Relaxed point defects in In3Ga5O12 (Ia-3d)

Each is one defect in a periodic cell, named by the atoms that it adds and removes. Nearby atoms may have rearranged, and its site needn't be the most stable one. Unless it was free, the lattice is the bulk crystal's, which may come from another functional.

One Ga vacancy (Ga19In12O48, net moment 1 μB), relaxed in r2SCAN:
79
Lattice="6.0544 6.0544 -6.0544 6.0544 6.0544 6.0544 6.0544 -6.0544 6.0544" pbc="T T T"
O 7.272 3.572 -3.404
In 7.883 5.965 -3.01
O 9.291 4.63 -2.125
O 5.814 5.264 -1.866
In 6.083 3.025 -1.559
O 8.2 2.359 -1.278
O 3.613 3.278 -1.196
O 9.867 8.828 -1.217
O 7.853 6.459 -0.749
O 11.49 4.135 -0.233
Ga 6.073 6.027 -0.086
Ga 9.121 7.579 -0.093
In 9.044 4.523 -0.029
Ga 12.067 5.988 0.009
Ga 12.128 0.054 0.108
Ga 8.956 1.465 0.092
In 2.994 1.543 0.15
O 5.446 1.88 0.282
O 6.809 4.223 0.314
O 11.452 10.313 0.379
O 10.222 6.309 0.655
O 1.787 -0.407 0.765
O 7.73 0.241 0.825
O 9.575 2.769 1.193
Ga 6.09 3.036 1.538
Ga 12.11 9.001 1.473
In 12.207 3.071 1.586
O 12.399 5.434 1.812
O 11.909 0.834 1.91
O 3.198 1.323 2.27
O 9.476 -1.2 2.394
O 8.702 4.851 2.404
O 4.848 3.813 2.649
O 10.909 8.377 2.708
O 7.165 2.364 2.891
O 5.626 0.031 3.023
In 7.758 -0.028 3.041
Ga 10.73 0.027 3.029
Ga 7.519 6.063 3.045
In 10.533 6.057 2.96
Ga 13.631 6.056 3.011
Ga 9.079 9.047 3
Ga 9.058 3.06 3.065
Ga 15.125 9.005 3.099
O 7.152 -2.378 3.208
O 10.86 3.777 3.336
O 13.306 2.664 3.455
O 8.761 7.246 3.612
O 9.455 1.207 3.671
O 14.873 4.964 3.814
O 5.15 0.406 4.19
O 12.314 6.607 4.153
O 6.3 5.43 4.264
Ga 6.056 -3.069 4.548
In 6.034 3.232 4.558
Ga 12.027 3.159 4.616
O 8.477 3.324 4.965
O 7.802 -0.277 5.247
O 10.205 5.851 5.512
O 16.311 6.359 5.639
O 6.838 -4.242 5.735
O 11.402 1.804 5.688
Ga 12.06 6.14 5.944
Ga 9.027 -1.486 5.972
In 9.132 1.521 6.024
O 12.465 4.279 6.023
In 15.257 4.537 6.124
O 6.554 1.803 6.167
Ga 9.133 4.54 6.188
O 10.269 -0.306 6.595
O 14.501 2.76 7.165
O 8.329 -2.518 7.283
O 9.889 3.353 7.365
In 12.064 2.819 7.588
O 12.387 0.642 7.84
O 8.758 1.157 8.251
In 10.566 -0.022 9.026
Ga 9.085 -3.001 9.077
O 10.886 2.164 9.496
